Relaxed structures from a DFT study of an adlayer of atomic Cl on Si-terminated IrSi(011) (axes b < a < c)

They can include metastable forms and reference structures, such as a clean host or a free molecule. Learned potentials proposed many of the starting structures, and made any amorphous part.

A slab (ClIr48Si48), relaxed in rev-vdW-DF2 with the first 48 atoms held:
97
Lattice="13.176 0 0 -5.5698 11.9409 0 0 0 22.5" pbc="T T F"
Si 6.923 2.416 6
Si -0.296 2.818 6
Si 2.237 5.401 6
Si 8.194 5.803 6
Si -2.449 8.386 6
Si 3.507 8.788 6
Si 6.04 11.371 6
Si -1.179 11.774 6
Ir 0.398 0.6 6.788
Ir 4.62 2.107 6.788
Ir 8.888 3.585 6.788
Ir -0.066 5.092 6.788
Ir 4.201 6.571 6.788
Ir 8.423 8.078 6.788
Ir -0.485 9.556 6.788
Ir 3.737 11.063 6.788
Ir 6.696 0.194 7.05
Ir 10.963 1.672 7.05
Ir 2.009 3.179 7.05
Ir 6.277 4.657 7.05
Ir -2.677 6.164 7.05
Ir 1.59 7.643 7.05
Ir 5.812 9.15 7.05
Ir -3.096 10.628 7.05
Si 2.703 0.961 7.837
Si 8.66 1.364 7.837
Si 11.193 3.947 7.837
Si 3.973 4.349 7.837
Si 6.506 6.932 7.837
Si -0.713 7.334 7.837
Si 1.82 9.917 7.837
Si 7.777 10.319 7.837
Si 12.434 0.724 8.916
Si 5.215 1.126 8.916
Si 7.747 3.709 8.916
Si 0.528 4.111 8.916
Si 3.061 6.694 8.916
Si 9.018 7.096 8.916
Si -1.625 9.68 8.916
Si 4.331 10.082 8.916
Ir 10.131 0.415 9.704
Ir 1.222 1.894 9.704
Ir 5.444 3.401 9.704
Ir 9.712 4.879 9.704
Ir 0.758 6.386 9.704
Ir 5.025 7.864 9.704
Ir -3.929 9.371 9.704
Ir 0.339 10.849 9.704
Ir 7.522 1.504 9.893
Ir -1.378 2.976 9.913
Ir 2.837 4.488 9.911
Ir 7.114 5.96 9.911
Ir -1.855 7.466 9.903
Ir 2.427 8.941 9.904
Ir 6.639 10.459 9.909
Ir -2.256 11.931 9.906
Si 3.516 2.27 10.737
Si 9.503 2.648 10.748
Si 4.822 5.633 10.744
Si 7.317 8.241 10.742
Si 0.128 8.626 10.735
Si 2.624 11.227 10.726
Si -4.554 11.609 10.738
Si -1.172 5.255 10.751
Si 0.107 2.152 11.884
Si 6.149 2.509 11.877
Si 8.607 5.133 11.886
Si 1.459 5.489 11.885
Si 3.913 8.108 11.876
Si -3.227 8.466 11.881
Si -0.738 11.077 11.916
Si 5.255 11.459 11.887
Ir 6.864 0.295 12.537
Ir 10.981 1.847 12.6
Ir 2.17 3.272 12.581
Ir 6.301 4.84 12.599
Ir -2.513 6.26 12.595
Ir 1.601 7.833 12.556
Ir 5.966 9.245 12.578
Ir -3.072 10.81 12.568
Ir 4.21 1.341 12.792
Ir 8.383 2.889 12.811
Ir -0.475 4.341 12.816
Ir 3.695 5.871 12.804
Ir 8.007 7.324 12.807
Ir -0.991 8.858 12.774
Ir 3.296 10.285 12.768
Ir 7.497 11.843 12.802
Si 9.085 0.628 13.415
Si 1.875 1.059 13.403
Si 4.421 3.625 13.413
Si 10.362 4.045 13.412
Si -0.258 6.633 13.426
Si 5.672 7.035 13.413
Si 8.223 9.608 13.406
Si 0.994 10.009 13.605
Cl 0.831 10.173 15.682

A slab (Cl4Ir48Si48), relaxed in rev-vdW-DF2 with the first 48 atoms held:
100
Lattice="13.176 0 0 -5.5698 11.9409 0 0 0 22.5" pbc="T T F"
Si 6.923 2.416 6
Si -0.296 2.818 6
Si 2.237 5.401 6
Si 8.194 5.803 6
Si -2.449 8.386 6
Si 3.507 8.788 6
Si 6.04 11.371 6
Si -1.179 11.774 6
Ir 0.398 0.6 6.788
Ir 4.62 2.107 6.788
Ir 8.888 3.585 6.788
Ir -0.066 5.092 6.788
Ir 4.201 6.571 6.788
Ir 8.423 8.078 6.788
Ir -0.485 9.556 6.788
Ir 3.737 11.063 6.788
Ir 6.696 0.194 7.05
Ir 10.963 1.672 7.05
Ir 2.009 3.179 7.05
Ir 6.277 4.657 7.05
Ir -2.677 6.164 7.05
Ir 1.59 7.643 7.05
Ir 5.812 9.15 7.05
Ir -3.096 10.628 7.05
Si 2.703 0.961 7.837
Si 8.66 1.364 7.837
Si 11.193 3.947 7.837
Si 3.973 4.349 7.837
Si 6.506 6.932 7.837
Si -0.713 7.334 7.837
Si 1.82 9.917 7.837
Si 7.777 10.319 7.837
Si 12.434 0.724 8.916
Si 5.215 1.126 8.916
Si 7.747 3.709 8.916
Si 0.528 4.111 8.916
Si 3.061 6.694 8.916
Si 9.018 7.096 8.916
Si -1.625 9.68 8.916
Si 4.331 10.082 8.916
Ir 10.131 0.415 9.704
Ir 1.222 1.894 9.704
Ir 5.444 3.401 9.704
Ir 9.712 4.879 9.704
Ir 0.758 6.386 9.704
Ir 5.025 7.864 9.704
Ir -3.929 9.371 9.704
Ir 0.339 10.849 9.704
Ir 7.516 1.503 9.904
Ir -1.377 2.964 9.882
Ir 2.829 4.488 9.904
Ir 7.113 5.949 9.882
Ir -1.857 7.473 9.904
Ir 2.427 8.935 9.883
Ir 6.633 10.459 9.904
Ir -2.26 11.92 9.882
Si 3.511 2.268 10.729
Si 9.503 2.647 10.717
Si -1.175 5.253 10.729
Si 4.816 5.633 10.717
Si 7.314 8.239 10.729
Si 0.13 8.617 10.717
Si 2.628 11.224 10.729
Si -4.557 11.603 10.717
Si 0.101 2.133 11.886
Si 6.09 2.5 11.919
Si 8.59 5.119 11.886
Si 1.403 5.485 11.919
Si 3.904 8.103 11.886
Si -3.284 8.47 11.919
Si -0.783 11.089 11.886
Si 5.206 11.455 11.919
Ir 6.844 0.266 12.546
Ir 10.966 1.854 12.515
Ir 2.158 3.252 12.546
Ir 6.28 4.84 12.515
Ir -2.529 6.237 12.546
Ir 1.594 7.825 12.515
Ir 5.961 9.222 12.546
Ir -3.093 10.81 12.515
Ir 4.184 1.343 12.764
Ir 8.35 2.848 12.75
Ir -0.503 4.329 12.764
Ir 3.663 5.833 12.75
Ir 7.987 7.314 12.764
Ir -1.023 8.818 12.75
Ir 3.3 10.299 12.764
Ir 7.466 11.803 12.75
Si 1.845 1.031 13.409
Si 10.335 4.016 13.409
Si 5.648 7.002 13.41
Si 0.962 9.986 13.409
Si 9.076 0.643 13.597
Si 4.389 3.628 13.597
Si -0.297 6.613 13.597
Si 8.192 9.598 13.597
Cl 9.292 0.59 15.664
Cl 4.605 3.575 15.664
Cl -0.081 6.559 15.664
Cl 8.409 9.544 15.664

A slab (Cl4Ir48Si48), relaxed in rev-vdW-DF2 with the first 48 atoms held:
100
Lattice="13.176 0 0 -5.5698 11.9409 0 0 0 22.5" pbc="T T F"
Si 6.923 2.416 6
Si -0.296 2.818 6
Si 2.237 5.401 6
Si 8.194 5.803 6
Si -2.449 8.386 6
Si 3.507 8.788 6
Si 6.04 11.371 6
Si -1.179 11.774 6
Ir 0.398 0.6 6.788
Ir 4.62 2.107 6.788
Ir 8.888 3.585 6.788
Ir -0.066 5.092 6.788
Ir 4.201 6.571 6.788
Ir 8.423 8.078 6.788
Ir -0.485 9.556 6.788
Ir 3.737 11.063 6.788
Ir 6.696 0.194 7.05
Ir 10.963 1.672 7.05
Ir 2.009 3.179 7.05
Ir 6.277 4.657 7.05
Ir -2.677 6.164 7.05
Ir 1.59 7.643 7.05
Ir 5.812 9.15 7.05
Ir -3.096 10.628 7.05
Si 2.703 0.961 7.837
Si 8.66 1.364 7.837
Si 11.193 3.947 7.837
Si 3.973 4.349 7.837
Si 6.506 6.932 7.837
Si -0.713 7.334 7.837
Si 1.82 9.917 7.837
Si 7.777 10.319 7.837
Si 12.434 0.724 8.916
Si 5.215 1.126 8.916
Si 7.747 3.709 8.916
Si 0.528 4.111 8.916
Si 3.061 6.694 8.916
Si 9.018 7.096 8.916
Si -1.625 9.68 8.916
Si 4.331 10.082 8.916
Ir 10.131 0.415 9.704
Ir 1.222 1.894 9.704
Ir 5.444 3.401 9.704
Ir 9.712 4.879 9.704
Ir 0.758 6.386 9.704
Ir 5.025 7.864 9.704
Ir -3.929 9.371 9.704
Ir 0.339 10.849 9.704
Ir 7.511 1.5 9.879
Ir -1.377 2.969 9.905
Ir 2.831 4.485 9.905
Ir 7.116 5.949 9.88
Ir -1.862 7.471 9.88
Ir 2.426 8.939 9.905
Ir 6.634 10.456 9.905
Ir -2.257 11.919 9.88
Si 3.517 2.262 10.725
Si 9.495 2.651 10.725
Si -1.184 5.258 10.719
Si 4.823 5.627 10.719
Si 7.32 8.233 10.725
Si 0.122 8.622 10.725
Si 2.619 11.228 10.719
Si -4.549 11.598 10.719
Si 0.095 2.117 11.887
Si 6.096 2.509 11.92
Si 8.628 5.093 11.919
Si 1.437 5.459 11.887
Si 3.898 8.087 11.887
Si -3.276 8.479 11.918
Si -0.745 11.063 11.919
Si 5.24 11.429 11.887
Ir 6.854 0.284 12.523
Ir 10.954 1.834 12.536
Ir 2.16 3.239 12.536
Ir 6.292 4.839 12.522
Ir -2.519 6.255 12.523
Ir 1.581 7.804 12.536
Ir 5.963 9.209 12.536
Ir -3.082 10.81 12.523
Ir 4.193 1.33 12.755
Ir 8.364 2.869 12.755
Ir -0.52 4.3 12.756
Ir 3.675 5.824 12.756
Ir 7.996 7.3 12.755
Ir -1.009 8.84 12.756
Ir 3.283 10.27 12.755
Ir 7.478 11.795 12.756
Si 9.077 0.624 13.405
Si 1.857 1.027 13.405
Si -0.296 6.594 13.405
Si 5.66 6.997 13.405
Si 4.393 3.613 13.594
Si 10.348 4.016 13.594
Si 8.197 9.584 13.594
Si 0.976 9.987 13.594
Cl 4.608 3.557 15.661
Cl 10.205 4.188 15.662
Cl 8.414 9.524 15.662
Cl 0.832 10.158 15.662

A slab (Cl4Ir48Si48), relaxed in rev-vdW-DF2 with the first 48 atoms held:
100
Lattice="13.176 0 0 -5.5698 11.9409 0 0 0 22.5" pbc="T T F"
Si 6.923 2.416 6
Si -0.296 2.818 6
Si 2.237 5.401 6
Si 8.194 5.803 6
Si -2.449 8.386 6
Si 3.507 8.788 6
Si 6.04 11.371 6
Si -1.179 11.774 6
Ir 0.398 0.6 6.788
Ir 4.62 2.107 6.788
Ir 8.888 3.585 6.788
Ir -0.066 5.092 6.788
Ir 4.201 6.571 6.788
Ir 8.423 8.078 6.788
Ir -0.485 9.556 6.788
Ir 3.737 11.063 6.788
Ir 6.696 0.194 7.05
Ir 10.963 1.672 7.05
Ir 2.009 3.179 7.05
Ir 6.277 4.657 7.05
Ir -2.677 6.164 7.05
Ir 1.59 7.643 7.05
Ir 5.812 9.15 7.05
Ir -3.096 10.628 7.05
Si 2.703 0.961 7.837
Si 8.66 1.364 7.837
Si 11.193 3.947 7.837
Si 3.973 4.349 7.837
Si 6.506 6.932 7.837
Si -0.713 7.334 7.837
Si 1.82 9.917 7.837
Si 7.777 10.319 7.837
Si 12.434 0.724 8.916
Si 5.215 1.126 8.916
Si 7.747 3.709 8.916
Si 0.528 4.111 8.916
Si 3.061 6.694 8.916
Si 9.018 7.096 8.916
Si -1.625 9.68 8.916
Si 4.331 10.082 8.916
Ir 10.131 0.415 9.704
Ir 1.222 1.894 9.704
Ir 5.444 3.401 9.704
Ir 9.712 4.879 9.704
Ir 0.758 6.386 9.704
Ir 5.025 7.864 9.704
Ir -3.929 9.371 9.704
Ir 0.339 10.849 9.704
Ir 7.512 1.503 9.887
Ir -1.373 2.974 9.892
Ir 2.832 4.485 9.908
Ir 7.114 5.951 9.883
Ir -1.857 7.469 9.901
Ir 2.425 8.933 9.895
Ir 6.632 10.458 9.903
Ir -2.256 11.92 9.879
Si 3.513 2.265 10.73
Si 9.5 2.646 10.715
Si -1.18 5.254 10.745
Si 4.822 5.629 10.723
Si 7.318 8.237 10.73
Si 0.126 8.624 10.726
Si 2.618 11.227 10.719
Si -4.554 11.603 10.713
Si 0.11 2.142 11.887
Si 6.092 2.507 11.914
Si 8.598 5.12 11.885
Si 1.443 5.465 11.886
Si 3.9 8.094 11.886
Si -3.275 8.474 11.923
Si -0.742 11.072 11.917
Si 5.206 11.454 11.922
Ir 6.864 0.285 12.519
Ir 10.975 1.849 12.509
Ir 6.291 4.838 12.526
Ir 1.587 7.82 12.535
Ir 5.957 9.223 12.534
Ir -3.084 10.815 12.508
Ir 2.169 3.247 12.563
Ir -2.534 6.244 12.586
Ir 3.282 10.283 12.739
Ir 7.47 11.805 12.745
Ir 4.196 1.332 12.758
Ir 8.356 2.844 12.752
Ir -0.492 4.33 12.808
Ir 3.679 5.83 12.761
Ir 7.99 7.317 12.769
Ir -1.011 8.847 12.753
Si 1.853 1.026 13.407
Si 10.332 4.003 13.401
Si -0.276 6.624 13.407
Si 5.658 7.007 13.41
Si 9.068 0.629 13.595
Si 4.402 3.616 13.604
Si 8.195 9.605 13.589
Si 0.981 10.002 13.599
Cl 9.341 0.598 15.652
Cl 4.635 3.547 15.67
Cl 8.408 9.562 15.657
Cl 0.798 10.134 15.663

A slab (Cl4Ir48Si48), relaxed in rev-vdW-DF2 with the first 48 atoms held:
100
Lattice="13.176 0 0 -5.5698 11.9409 0 0 0 22.5" pbc="T T F"
Si 6.923 2.416 6
Si -0.296 2.818 6
Si 2.237 5.401 6
Si 8.194 5.803 6
Si -2.449 8.386 6
Si 3.507 8.788 6
Si 6.04 11.371 6
Si -1.179 11.774 6
Ir 0.398 0.6 6.788
Ir 4.62 2.107 6.788
Ir 8.888 3.585 6.788
Ir -0.066 5.092 6.788
Ir 4.201 6.571 6.788
Ir 8.423 8.078 6.788
Ir -0.485 9.556 6.788
Ir 3.737 11.063 6.788
Ir 6.696 0.194 7.05
Ir 10.963 1.672 7.05
Ir 2.009 3.179 7.05
Ir 6.277 4.657 7.05
Ir -2.677 6.164 7.05
Ir 1.59 7.643 7.05
Ir 5.812 9.15 7.05
Ir -3.096 10.628 7.05
Si 2.703 0.961 7.837
Si 8.66 1.364 7.837
Si 11.193 3.947 7.837
Si 3.973 4.349 7.837
Si 6.506 6.932 7.837
Si -0.713 7.334 7.837
Si 1.82 9.917 7.837
Si 7.777 10.319 7.837
Si 12.434 0.724 8.916
Si 5.215 1.126 8.916
Si 7.747 3.709 8.916
Si 0.528 4.111 8.916
Si 3.061 6.694 8.916
Si 9.018 7.096 8.916
Si -1.625 9.68 8.916
Si 4.331 10.082 8.916
Ir 10.131 0.415 9.704
Ir 1.222 1.894 9.704
Ir 5.444 3.401 9.704
Ir 9.712 4.879 9.704
Ir 0.758 6.386 9.704
Ir 5.025 7.864 9.704
Ir -3.929 9.371 9.704
Ir 0.339 10.849 9.704
Ir 7.511 1.501 9.886
Ir -1.371 2.973 9.889
Ir 2.828 4.484 9.89
Ir 7.116 5.958 9.891
Ir -1.856 7.465 9.905
Ir 2.425 8.932 9.895
Ir 6.631 10.454 9.9
Ir -2.259 11.917 9.891
Si 3.505 2.265 10.716
Si 9.502 2.646 10.708
Si -1.179 5.249 10.745
Si 4.819 5.627 10.717
Si 7.314 8.235 10.742
Si 0.129 8.621 10.728
Si 2.622 11.223 10.717
Si -4.559 11.61 10.719
Si 0.141 2.116 11.918
Si 6.088 2.495 11.916
Si 8.6 5.121 11.886
Si 1.438 5.463 11.879
Si 3.9 8.086 11.884
Si -3.241 8.444 11.889
Si -0.754 11.054 11.914
Si 5.208 11.448 11.927
Ir 6.854 0.274 12.502
Ir 10.976 1.845 12.498
Ir 2.184 3.253 12.525
Ir 6.292 4.824 12.516
Ir 1.589 7.808 12.54
Ir -3.099 10.801 12.523
Ir -2.529 6.231 12.602
Ir 5.946 9.22 12.565
Ir 4.172 1.307 12.73
Ir 8.354 2.836 12.742
Ir 3.277 10.275 12.74
Ir 7.475 11.826 12.744
Ir -0.487 4.311 12.799
Ir 3.678 5.816 12.757
Ir 7.994 7.311 12.81
Ir -1.002 8.836 12.76
Si 10.333 3.989 13.397
Si -0.27 6.605 13.418
Si 5.649 6.983 13.399
Si 8.208 9.607 13.397
Si 9.061 0.626 13.584
Si 1.868 1.031 13.597
Si 4.386 3.592 13.6
Si 0.983 9.999 13.598
Cl 9.329 0.603 15.644
Cl 1.7 1.135 15.664
Cl 4.669 3.546 15.656
Cl 0.792 10.138 15.661

A slab (Cl12Ir48Si48), relaxed in rev-vdW-DF2 with the first 48 atoms held:
108
Lattice="13.176 0 0 -5.5698 11.9409 0 0 0 22.5" pbc="T T F"
Si 6.923 2.416 6
Si -0.296 2.818 6
Si 2.237 5.401 6
Si 8.194 5.803 6
Si -2.449 8.386 6
Si 3.507 8.788 6
Si 6.04 11.371 6
Si -1.179 11.774 6
Ir 0.398 0.6 6.788
Ir 4.62 2.107 6.788
Ir 8.888 3.585 6.788
Ir -0.066 5.092 6.788
Ir 4.201 6.571 6.788
Ir 8.423 8.078 6.788
Ir -0.485 9.556 6.788
Ir 3.737 11.063 6.788
Ir 6.696 0.194 7.05
Ir 10.963 1.672 7.05
Ir 2.009 3.179 7.05
Ir 6.277 4.657 7.05
Ir -2.677 6.164 7.05
Ir 1.59 7.643 7.05
Ir 5.812 9.15 7.05
Ir -3.096 10.628 7.05
Si 2.703 0.961 7.837
Si 8.66 1.364 7.837
Si 11.193 3.947 7.837
Si 3.973 4.349 7.837
Si 6.506 6.932 7.837
Si -0.713 7.334 7.837
Si 1.82 9.917 7.837
Si 7.777 10.319 7.837
Si 12.434 0.724 8.916
Si 5.215 1.126 8.916
Si 7.747 3.709 8.916
Si 0.528 4.111 8.916
Si 3.061 6.694 8.916
Si 9.018 7.096 8.916
Si -1.625 9.68 8.916
Si 4.331 10.082 8.916
Ir 10.131 0.415 9.704
Ir 1.222 1.894 9.704
Ir 5.444 3.401 9.704
Ir 9.712 4.879 9.704
Ir 0.758 6.386 9.704
Ir 5.025 7.864 9.704
Ir -3.929 9.371 9.704
Ir 0.339 10.849 9.704
Ir -1.376 2.972 9.88
Ir 2.833 4.487 9.88
Ir 2.427 8.942 9.881
Ir 6.636 10.458 9.88
Ir 7.525 1.517 9.981
Ir 7.125 5.968 9.981
Ir -1.848 7.488 9.98
Ir -2.247 11.939 9.981
Si 3.526 2.28 10.74
Si 9.507 2.666 10.739
Si -1.186 5.266 10.743
Si 4.833 5.629 10.743
Si 7.329 8.25 10.74
Si 0.134 8.637 10.74
Si 2.617 11.237 10.744
Si -4.54 11.6 10.743
Si 0.13 2.112 11.896
Si 6.1 2.534 11.852
Si 8.649 5.107 11.851
Si 1.417 5.488 11.896
Si 3.933 8.082 11.896
Si -3.272 8.505 11.851
Si -0.722 11.077 11.852
Si 5.22 11.459 11.897
Ir 10.983 1.839 12.457
Ir 2.153 3.268 12.458
Ir 1.61 7.809 12.458
Ir 5.956 9.239 12.458
Ir 6.807 0.315 12.649
Ir 6.339 4.808 12.648
Ir -2.566 6.285 12.648
Ir -3.034 10.779 12.648
Ir -0.507 4.318 12.727
Ir 3.685 5.844 12.727
Ir 3.297 10.288 12.727
Ir 7.489 11.815 12.727
Ir 4.173 1.399 12.868
Ir 8.435 2.881 12.868
Ir 7.976 7.369 12.868
Ir -0.937 8.851 12.868
Si 9.145 0.619 13.616
Si 1.825 1.087 13.617
Si -0.228 6.59 13.616
Si 5.628 7.057 13.616
Si 4.244 3.681 13.666
Si 10.472 3.91 13.666
Si 8.047 9.651 13.666
Si 1.1 9.88 13.666
Cl 5.556 0.644 14.748
Cl 7.167 3.815 14.747
Cl 9.36 6.615 14.747
Cl -2.206 9.786 14.747
Cl 5.334 7.266 15.65
Cl 9.46 0.444 15.65
Cl 1.533 1.296 15.651
Cl 10.733 3.793 15.712
Cl 4.03 3.867 15.713
Cl 0.086 6.415 15.65
Cl 1.358 9.763 15.713
Cl 7.833 9.837 15.713

A slab (Cl12Ir48Si48), relaxed in rev-vdW-DF2 with the first 48 atoms held:
108
Lattice="13.176 0 0 -5.5698 11.9409 0 0 0 22.5" pbc="T T F"
Si 6.923 2.416 6
Si -0.296 2.818 6
Si 2.237 5.401 6
Si 8.194 5.803 6
Si -2.449 8.386 6
Si 3.507 8.788 6
Si 6.04 11.371 6
Si -1.179 11.774 6
Ir 0.398 0.6 6.788
Ir 4.62 2.107 6.788
Ir 8.888 3.585 6.788
Ir -0.066 5.092 6.788
Ir 4.201 6.571 6.788
Ir 8.423 8.078 6.788
Ir -0.485 9.556 6.788
Ir 3.737 11.063 6.788
Ir 6.696 0.194 7.05
Ir 10.963 1.672 7.05
Ir 2.009 3.179 7.05
Ir 6.277 4.657 7.05
Ir -2.677 6.164 7.05
Ir 1.59 7.643 7.05
Ir 5.812 9.15 7.05
Ir -3.096 10.628 7.05
Si 2.703 0.961 7.837
Si 8.66 1.364 7.837
Si 11.193 3.947 7.837
Si 3.973 4.349 7.837
Si 6.506 6.932 7.837
Si -0.713 7.334 7.837
Si 1.82 9.917 7.837
Si 7.777 10.319 7.837
Si 12.434 0.724 8.916
Si 5.215 1.126 8.916
Si 7.747 3.709 8.916
Si 0.528 4.111 8.916
Si 3.061 6.694 8.916
Si 9.018 7.096 8.916
Si -1.625 9.68 8.916
Si 4.331 10.082 8.916
Ir 10.131 0.415 9.704
Ir 1.222 1.894 9.704
Ir 5.444 3.401 9.704
Ir 9.712 4.879 9.704
Ir 0.758 6.386 9.704
Ir 5.025 7.864 9.704
Ir -3.929 9.371 9.704
Ir 0.339 10.849 9.704
Ir 3.322 0.001 9.899
Ir -1.371 2.975 9.889
Ir 2.845 4.48 9.947
Ir 2.434 8.943 9.881
Ir 6.63 10.466 9.879
Ir 7.523 1.512 9.974
Ir 7.137 5.979 10.02
Ir -1.849 7.471 9.951
Si 9.518 2.645 10.739
Si -1.161 5.251 10.746
Si 4.851 5.626 10.75
Si 7.313 8.283 10.718
Si 0.156 8.618 10.712
Si 2.623 11.232 10.746
Si -4.538 11.589 10.719
Si 3.527 2.259 10.772
Si 6.092 2.511 11.847
Si 0.121 2.061 11.864
Si 8.641 5.033 11.852
Si 1.42 5.487 11.859
Si 3.95 8.077 11.911
Si -3.276 8.466 11.871
Si -0.742 11.066 11.871
Si 5.213 11.432 11.908
Ir 10.982 1.803 12.472
Ir 2.095 3.263 12.544
Ir 1.617 7.793 12.473
Ir 5.986 9.231 12.49
Ir -3.069 10.768 12.496
Ir 6.8 0.301 12.635
Ir -2.565 6.242 12.571
Ir 6.33 4.757 12.671
Ir 3.694 5.829 12.721
Ir -0.987 8.832 12.72
Ir 3.281 10.263 12.732
Ir 7.5 11.798 12.733
Ir -0.512 4.308 12.798
Ir 7.967 7.245 12.762
Ir 4.161 1.361 12.864
Ir 8.442 2.846 12.867
Si 9.138 0.583 13.629
Si -0.281 6.633 13.588
Si 5.642 7.036 13.611
Si 8.168 9.594 13.591
Si 1.021 9.862 13.623
Si 1.904 0.871 13.672
Si 4.295 3.651 13.655
Si 10.48 3.86 13.708
Cl 5.572 0.618 14.748
Cl 0.877 3.587 14.684
Cl 9.376 6.614 14.674
Cl 7.191 3.774 14.751
Cl 5.395 7.255 15.65
Cl 9.436 0.405 15.665
Cl 1.948 0.793 15.738
Cl 4.105 3.815 15.71
Cl -0.242 6.667 15.651
Cl 8.207 9.601 15.653
Cl 1.285 9.748 15.672
Cl 10.565 3.803 15.771

A slab (Cl12Ir48Si48), relaxed in rev-vdW-DF2 with the first 48 atoms held:
108
Lattice="13.176 0 0 -5.5698 11.9409 0 0 0 22.5" pbc="T T F"
Si 6.923 2.416 6
Si -0.296 2.818 6
Si 2.237 5.401 6
Si 8.194 5.803 6
Si -2.449 8.386 6
Si 3.507 8.788 6
Si 6.04 11.371 6
Si -1.179 11.774 6
Ir 0.398 0.6 6.788
Ir 4.62 2.107 6.788
Ir 8.888 3.585 6.788
Ir -0.066 5.092 6.788
Ir 4.201 6.571 6.788
Ir 8.423 8.078 6.788
Ir -0.485 9.556 6.788
Ir 3.737 11.063 6.788
Ir 6.696 0.194 7.05
Ir 10.963 1.672 7.05
Ir 2.009 3.179 7.05
Ir 6.277 4.657 7.05
Ir -2.677 6.164 7.05
Ir 1.59 7.643 7.05
Ir 5.812 9.15 7.05
Ir -3.096 10.628 7.05
Si 2.703 0.961 7.837
Si 8.66 1.364 7.837
Si 11.193 3.947 7.837
Si 3.973 4.349 7.837
Si 6.506 6.932 7.837
Si -0.713 7.334 7.837
Si 1.82 9.917 7.837
Si 7.777 10.319 7.837
Si 12.434 0.724 8.916
Si 5.215 1.126 8.916
Si 7.747 3.709 8.916
Si 0.528 4.111 8.916
Si 3.061 6.694 8.916
Si 9.018 7.096 8.916
Si -1.625 9.68 8.916
Si 4.331 10.082 8.916
Ir 10.131 0.415 9.704
Ir 1.222 1.894 9.704
Ir 5.444 3.401 9.704
Ir 9.712 4.879 9.704
Ir 0.758 6.386 9.704
Ir 5.025 7.864 9.704
Ir -3.929 9.371 9.704
Ir 0.339 10.849 9.704
Ir 7.529 1.501 9.892
Ir 2.846 4.498 9.946
Ir 7.116 5.966 9.95
Ir -1.86 7.48 9.886
Ir 2.438 8.945 9.896
Ir -2.256 11.928 9.88
Ir -1.37 2.988 10.007
Ir 6.638 10.476 9.97
Si 3.513 2.272 10.733
Si -1.174 5.295 10.725
Si 0.162 8.606 10.726
Si 2.64 11.208 10.746
Si -4.553 11.613 10.738
Si 9.503 2.647 10.783
Si 4.835 5.643 10.754
Si 7.296 8.271 10.755
Si 0.118 2.078 11.837
Si 6.118 2.493 11.852
Si 8.663 5.115 11.873
Si 1.426 5.556 11.879
Si 3.939 8.111 11.878
Si -3.271 8.46 11.909
Si -0.741 11.068 11.898
Si 5.19 11.495 11.855
Ir -3.07 10.787 12.449
Ir 6.845 0.294 12.475
Ir 2.104 3.282 12.532
Ir -2.5 6.262 12.518
Ir 6.339 4.787 12.569
Ir 1.633 7.864 12.573
Ir 5.913 9.282 12.639
Ir 4.19 1.348 12.743
Ir 11.014 1.793 12.678
Ir 7.967 7.303 12.732
Ir -1 8.832 12.713
Ir 8.421 2.884 12.848
Ir -0.509 4.32 12.78
Ir 3.708 5.865 12.757
Ir 3.275 10.375 12.904
Ir 7.549 11.825 12.87
Si 4.312 3.615 13.607
Si -0.304 6.657 13.609
Si 5.695 6.944 13.635
Si 8.26 9.565 13.623
Si 0.941 10.023 13.626
Si 8.924 0.703 13.743
Si 1.986 0.896 13.653
Si 10.398 4.088 13.665
Cl 0.868 3.581 14.657
Cl 7.134 3.821 14.71
Cl 11.867 0.803 14.765
Cl 4.655 9.613 14.751
Cl 0.58 10.279 15.645
Cl 2.246 0.778 15.699
Cl 4.103 3.757 15.664
Cl 10.355 4.251 15.724
Cl -0.118 6.708 15.664
Cl 5.891 6.841 15.694
Cl 8.56 9.383 15.659
Cl 8.792 0.759 15.806
